Relaxed structures from a DFT study of N(CH3)2 adsorbed on Si-terminated C54-TiSi2(111) precovered with 8.8 Si per nm²

They can include metastable forms and reference structures, such as a clean host or a free molecule. Learned potentials proposed many of the starting structures, and made any amorphous part.

A slab (C2H6NSi60Ti24), relaxed in rev-vdW-DF2 with the first 30 atoms held:
93
Lattice="11.8869 0 0 -3.2621 11.4608 0 0 0 25" pbc="T T F"
Si 0.07 2.651 6
Si 6.014 2.651 6
Si 2.945 6.471 6
Si 8.889 6.471 6
Si -0.123 10.292 6
Si 5.82 10.292 6
Si 3.042 1.896 6.934
Si 8.986 1.896 6.934
Si -0.026 5.716 6.934
Si 5.917 5.716 6.934
Si 2.849 9.536 6.934
Si 8.792 9.536 6.934
Ti 5.072 0.384 7.256
Ti 11.016 0.384 7.256
Ti 2.004 4.204 7.256
Ti 7.947 4.204 7.256
Ti -1.065 8.024 7.256
Ti 4.879 8.024 7.256
Ti -0.968 3.448 8.19
Ti 4.975 3.448 8.19
Ti 1.907 7.269 8.19
Ti 7.85 7.269 8.19
Ti -1.162 11.089 8.19
Ti 4.782 11.089 8.19
Si 1.062 1.936 8.512
Si 7.005 1.936 8.512
Si 3.937 5.757 8.512
Si 9.88 5.757 8.512
Si 0.868 9.577 8.512
Si 6.812 9.577 8.512
Si 4.015 1.183 9.424
Si 9.959 1.181 9.423
Si 0.949 5.004 9.435
Si 6.898 5.004 9.423
Si -2.122 8.826 9.427
Si 3.819 8.828 9.427
Si 2.914 3.442 9.713
Si 8.853 3.438 9.694
Si -0.159 7.265 9.691
Si 5.788 7.256 9.7
Si 2.719 11.082 9.702
Si 8.666 11.081 9.698
Si 5.905 2.649 10.687
Si -0.031 2.65 10.686
Si 2.843 6.468 10.726
Si 8.773 6.476 10.681
Si -0.23 10.294 10.684
Si 5.711 10.297 10.675
Ti 2.027 1.159 10.987
Ti 7.967 1.157 10.982
Ti -1.066 4.963 10.963
Ti 4.906 4.966 10.975
Ti 1.837 8.794 11.011
Ti 7.771 8.801 10.988
Ti 4.935 0.387 11.934
Ti 10.871 0.372 11.92
Ti 7.82 4.212 11.931
Ti -1.22 8.036 11.925
Ti 4.752 8.044 11.924
Ti 1.859 4.215 11.989
Si 0.779 6.561 12.117
Si 3.925 2.746 12.189
Si 9.871 2.723 12.154
Si 6.794 6.562 12.178
Si -2.216 10.39 12.174
Si 3.735 10.399 12.164
Si 0.965 1.876 13.194
Si 6.914 1.882 13.197
Si 4.019 5.793 13.208
Si 9.812 5.754 13.2
Si 0.748 9.541 13.184
Si 6.713 9.546 13.197
Si -0.271 4.188 13.485
Si 2.874 0.417 13.559
Si 8.826 0.434 13.563
Si 5.766 4.206 13.563
Si 2.691 8.105 13.574
Si 8.608 8.066 13.569
Si 1.852 5.822 14.175
Si 10.759 1.95 14.343
Si 7.702 5.773 14.337
Si -1.341 9.61 14.348
Si 4.61 9.611 14.333
Si 4.824 1.951 14.357
H 2.381 3.693 15.901
N 1.614 5.661 15.874
H 0.808 7.594 16.116
C 1.766 4.363 16.521
C 0.833 6.625 16.635
H 0.788 3.874 16.697
H -0.211 6.281 16.777
H 2.27 4.487 17.495
H 1.285 6.776 17.63

A slab (C2H6NSi60Ti24), relaxed in rev-vdW-DF2 with the first 30 atoms held:
93
Lattice="11.8869 0 0 -3.2621 11.4608 0 0 0 25" pbc="T T F"
Si 0.07 2.651 6
Si 6.014 2.651 6
Si 2.945 6.471 6
Si 8.889 6.471 6
Si -0.123 10.292 6
Si 5.82 10.292 6
Si 3.042 1.896 6.934
Si 8.986 1.896 6.934
Si -0.026 5.716 6.934
Si 5.917 5.716 6.934
Si 2.849 9.536 6.934
Si 8.792 9.536 6.934
Ti 5.072 0.384 7.256
Ti 11.016 0.384 7.256
Ti 2.004 4.204 7.256
Ti 7.947 4.204 7.256
Ti -1.065 8.024 7.256
Ti 4.879 8.024 7.256
Ti -0.968 3.448 8.19
Ti 4.975 3.448 8.19
Ti 1.907 7.269 8.19
Ti 7.85 7.269 8.19
Ti -1.162 11.089 8.19
Ti 4.782 11.089 8.19
Si 1.062 1.936 8.512
Si 7.005 1.936 8.512
Si 3.937 5.757 8.512
Si 9.88 5.757 8.512
Si 0.868 9.577 8.512
Si 6.812 9.577 8.512
Si 4.014 1.183 9.425
Si 9.958 1.183 9.421
Si 0.952 5.01 9.423
Si 6.89 5.002 9.424
Si -2.128 8.831 9.424
Si 3.823 8.828 9.428
Si 2.908 3.438 9.699
Si 8.858 3.438 9.698
Si -0.166 7.272 9.681
Si 5.783 7.251 9.699
Si 2.722 11.083 9.704
Si 8.66 11.085 9.703
Si 5.912 2.648 10.681
Si -0.04 2.652 10.694
Si 2.854 6.47 10.714
Si 8.782 6.475 10.674
Si -0.232 10.295 10.679
Si 5.714 10.294 10.683
Ti 2.022 1.159 10.992
Ti 7.971 1.153 10.982
Ti -1.046 4.968 10.973
Ti 4.902 4.961 10.984
Ti 1.837 8.798 11.008
Ti 7.773 8.796 10.993
Ti 4.933 0.39 11.935
Ti 10.872 0.388 11.941
Ti 1.855 4.206 11.921
Ti 7.819 4.209 11.925
Ti -1.208 8.029 11.93
Ti 4.743 8.041 11.936
Si 0.803 6.546 12.079
Si 3.926 2.747 12.169
Si 9.849 2.732 12.167
Si 6.795 6.562 12.184
Si -2.218 10.385 12.172
Si 3.735 10.397 12.176
Si 0.97 1.902 13.199
Si 6.925 1.878 13.193
Si 9.798 5.675 13.204
Si 6.731 9.536 13.208
Si 0.742 9.554 13.188
Si 4.218 5.898 13.314
Si 5.778 4.151 13.538
Si 2.865 0.421 13.56
Si 8.809 0.422 13.568
Si 8.616 8.029 13.558
Si 2.695 8.176 13.631
Si -0.212 4.184 13.671
Si 1.976 5.854 14.014
Si 4.828 1.938 14.348
Si 7.71 5.74 14.347
Si -1.355 9.614 14.342
Si 10.748 1.948 14.353
Si 4.641 9.629 14.371
N 0.808 5.069 15.243
H -0.422 6.795 15.422
H 2.085 3.384 15.507
C 1.465 4.058 16.115
C -0.003 6.007 16.062
H -0.827 5.455 16.54
H 0.695 3.469 16.636
H 0.632 6.469 16.834
H 2.106 4.566 16.854

A slab (C2H6NSi60Ti24), relaxed in rev-vdW-DF2 with the first 30 atoms held:
93
Lattice="11.8869 0 0 -3.2621 11.4608 0 0 0 25" pbc="T T F"
Si 0.07 2.651 6
Si 6.014 2.651 6
Si 2.945 6.471 6
Si 8.889 6.471 6
Si -0.123 10.292 6
Si 5.82 10.292 6
Si 3.042 1.896 6.934
Si 8.986 1.896 6.934
Si -0.026 5.716 6.934
Si 5.917 5.716 6.934
Si 2.849 9.536 6.934
Si 8.792 9.536 6.934
Ti 5.072 0.384 7.256
Ti 11.016 0.384 7.256
Ti 2.004 4.204 7.256
Ti 7.947 4.204 7.256
Ti -1.065 8.024 7.256
Ti 4.879 8.024 7.256
Ti -0.968 3.448 8.19
Ti 4.975 3.448 8.19
Ti 1.907 7.269 8.19
Ti 7.85 7.269 8.19
Ti -1.162 11.089 8.19
Ti 4.782 11.089 8.19
Si 1.062 1.936 8.512
Si 7.005 1.936 8.512
Si 3.937 5.757 8.512
Si 9.88 5.757 8.512
Si 0.868 9.577 8.512
Si 6.812 9.577 8.512
Si 4.018 1.184 9.435
Si 9.966 1.184 9.423
Si 0.946 5.005 9.426
Si 6.888 5.008 9.427
Si -2.122 8.822 9.423
Si 3.821 8.824 9.424
Si 2.909 3.445 9.69
Si 8.856 3.435 9.7
Si -0.153 7.26 9.698
Si 5.788 7.262 9.702
Si 2.72 11.082 9.713
Si 8.659 11.078 9.694
Si 5.912 2.648 10.726
Si -0.045 2.656 10.681
Si 2.838 6.474 10.684
Si 8.779 6.477 10.675
Si -0.225 10.291 10.686
Si 5.712 10.29 10.687
Ti 2.002 1.143 10.963
Ti 7.974 1.146 10.975
Ti -1.047 4.981 10.988
Ti 4.905 4.975 11.011
Ti 1.833 8.799 10.987
Ti 7.774 8.798 10.983
Ti 10.888 0.392 11.931
Ti 1.849 4.215 11.925
Ti 7.821 4.224 11.924
Ti -1.209 8.013 11.92
Ti 4.741 8.028 11.934
Ti 4.927 0.396 11.99
Si 3.848 2.741 12.116
Si 9.863 2.742 12.178
Si 0.852 6.571 12.174
Si 6.804 6.579 12.164
Si -2.21 10.364 12.154
Si 3.732 10.387 12.189
Si 0.994 1.934 13.2
Si 7.088 1.974 13.209
Si 3.817 5.722 13.183
Si 9.781 5.726 13.197
Si 0.771 9.516 13.194
Si 6.72 9.523 13.197
Si 2.797 0.367 13.484
Si 8.835 0.386 13.562
Si -0.21 4.246 13.569
Si 5.76 4.285 13.573
Si 2.68 8.059 13.559
Si 8.632 8.075 13.563
Si 4.919 2.003 14.174
Si 10.771 1.953 14.337
Si 1.727 5.791 14.347
Si 7.679 5.791 14.333
Si -1.321 9.59 14.343
Si 4.63 9.592 14.357
N 4.667 1.857 15.872
H 2.141 11.339 15.92
H 3.888 3.804 16.095
C 4.795 0.562 16.53
C 3.9 2.84 16.624
H 3.808 0.09 16.703
H 2.852 2.513 16.771
H 5.294 0.687 17.507
H 4.356 2.995 17.617

A slab (C2H6NSi60Ti24), relaxed in rev-vdW-DF2 with the first 30 atoms held:
93
Lattice="11.8869 0 0 -3.2621 11.4608 0 0 0 25" pbc="T T F"
Si 0.07 2.651 6
Si 6.014 2.651 6
Si 2.945 6.471 6
Si 8.889 6.471 6
Si -0.123 10.292 6
Si 5.82 10.292 6
Si 3.042 1.896 6.934
Si 8.986 1.896 6.934
Si -0.026 5.716 6.934
Si 5.917 5.716 6.934
Si 2.849 9.536 6.934
Si 8.792 9.536 6.934
Ti 5.072 0.384 7.256
Ti 11.016 0.384 7.256
Ti 2.004 4.204 7.256
Ti 7.947 4.204 7.256
Ti -1.065 8.024 7.256
Ti 4.879 8.024 7.256
Ti -0.968 3.448 8.19
Ti 4.975 3.448 8.19
Ti 1.907 7.269 8.19
Ti 7.85 7.269 8.19
Ti -1.162 11.089 8.19
Ti 4.782 11.089 8.19
Si 1.062 1.936 8.512
Si 7.005 1.936 8.512
Si 3.937 5.757 8.512
Si 9.88 5.757 8.512
Si 0.868 9.577 8.512
Si 6.812 9.577 8.512
Si 4.014 1.188 9.426
Si 9.961 1.183 9.428
Si 0.95 5.001 9.427
Si 6.892 5.004 9.427
Si -2.12 8.824 9.436
Si 3.823 8.825 9.428
Si 2.916 3.443 9.704
Si 8.857 3.44 9.699
Si -0.146 7.258 9.702
Si 5.787 7.263 9.701
Si 2.721 11.08 9.702
Si 8.666 11.084 9.702
Si -0.039 2.657 10.685
Si 5.905 2.657 10.68
Si 2.832 6.473 10.686
Si 8.772 6.466 10.675
Si -0.236 10.293 10.71
Si 5.708 10.292 10.682
Ti 2.031 1.163 11.001
Ti 7.968 1.159 10.989
Ti -1.043 4.985 10.987
Ti 4.896 4.978 10.983
Ti 1.83 8.797 10.993
Ti 7.774 8.793 10.999
Ti 4.942 0.39 11.926
Ti 10.861 0.394 11.928
Ti 1.867 4.206 11.934
Ti 7.803 4.201 11.924
Ti -1.21 8.013 11.943
Ti 4.74 8.026 11.936
Si 9.864 2.75 12.177
Si 3.931 2.75 12.176
Si 6.791 6.547 12.161
Si 0.857 6.565 12.188
Si -2.256 10.413 12.16
Si 3.731 10.383 12.183
Si 0.942 1.886 13.19
Si 6.902 1.899 13.192
Si 3.84 5.707 13.199
Si 9.772 5.701 13.191
Si 0.846 9.582 13.218
Si 6.711 9.557 13.188
Si 2.885 0.45 13.548
Si 8.591 8.043 13.529
Si 8.805 0.43 13.572
Si -0.198 4.243 13.558
Si 5.746 4.242 13.559
Si 2.677 8.042 13.563
Si -1.317 9.477 14.23
Si 7.683 5.782 14.336
Si 4.813 1.97 14.351
Si 10.741 1.968 14.351
Si 1.749 5.774 14.358
Si 4.619 9.605 14.356
N -1.3 9.48 15.96
H 8.482 9.4 16.147
H 0.805 9.585 16.133
C -2.525 9.73 16.716
C -0.098 9.868 16.692
H -0.064 10.959 16.884
H -2.647 10.805 16.953
H -2.496 9.168 17.664
H -0.077 9.347 17.664

A slab (C2H6NSi60Ti24), relaxed in rev-vdW-DF2 with the first 30 atoms held:
93
Lattice="11.8869 0 0 -3.2621 11.4608 0 0 0 25" pbc="T T F"
Si 0.07 2.651 6
Si 6.014 2.651 6
Si 2.945 6.471 6
Si 8.889 6.471 6
Si -0.123 10.292 6
Si 5.82 10.292 6
Si 3.042 1.896 6.934
Si 8.986 1.896 6.934
Si -0.026 5.716 6.934
Si 5.917 5.716 6.934
Si 2.849 9.536 6.934
Si 8.792 9.536 6.934
Ti 5.072 0.384 7.256
Ti 11.016 0.384 7.256
Ti 2.004 4.204 7.256
Ti 7.947 4.204 7.256
Ti -1.065 8.024 7.256
Ti 4.879 8.024 7.256
Ti -0.968 3.448 8.19
Ti 4.975 3.448 8.19
Ti 1.907 7.269 8.19
Ti 7.85 7.269 8.19
Ti -1.162 11.089 8.19
Ti 4.782 11.089 8.19
Si 1.062 1.936 8.512
Si 7.005 1.936 8.512
Si 3.937 5.757 8.512
Si 9.88 5.757 8.512
Si 0.868 9.577 8.512
Si 6.812 9.577 8.512
Si 4.022 1.188 9.426
Si 9.93 1.185 9.448
Si 0.94 5.009 9.417
Si 6.897 5 9.428
Si -2.114 8.824 9.422
Si 3.828 8.834 9.431
Si 2.893 3.444 9.673
Si 8.873 3.447 9.724
Si -0.154 7.265 9.698
Si 5.786 7.255 9.689
Si 2.727 11.098 9.721
Si 8.65 11.08 9.703
Si -0.052 2.651 10.672
Si 5.902 2.663 10.651
Si 2.828 6.475 10.67
Si 8.796 6.469 10.69
Si -0.222 10.294 10.688
Si 5.706 10.303 10.679
Ti 2.011 1.145 10.945
Ti -1.037 4.979 10.996
Ti 4.898 4.983 10.984
Ti 1.835 8.8 10.996
Ti 7.779 8.781 10.954
Ti 7.961 1.185 11.125
Ti 1.847 4.226 11.91
Ti 7.803 4.189 11.94
Ti -1.192 8.026 11.93
Ti 4.752 8.028 11.92
Ti 4.932 0.401 11.962
Ti 10.869 0.386 11.963
Si 3.883 2.76 12.081
Si 9.892 2.764 12.229
Si 0.851 6.564 12.175
Si 6.808 6.561 12.157
Si -2.225 10.373 12.159
Si 3.752 10.382 12.203
Si 1.045 1.93 13.129
Si 3.803 5.724 13.166
Si 9.784 5.69 13.217
Si 0.78 9.536 13.207
Si 6.8 9.49 13.17
Si 6.709 1.964 13.268
Si 2.831 0.382 13.511
Si 8.658 8.049 13.547
Si 8.784 0.278 13.604
Si -0.198 4.218 13.598
Si 5.742 4.315 13.565
Si 2.685 8.053 13.563
Si 10.942 1.873 14.321
Si 4.504 2.096 14.256
Si 1.731 5.773 14.342
Si 7.667 5.833 14.348
Si 4.741 9.412 14.317
Si -1.321 9.615 14.356
N 7.658 1.337 14.852
H 8.759 3.166 15.011
H 3.003 11.221 15.26
C 8.208 2.466 15.648
C 6.859 0.511 15.796
H 7.363 3.007 16.107
H 6.168 1.173 16.34
H 8.875 2.087 16.436
H 7.532 0.008 16.507
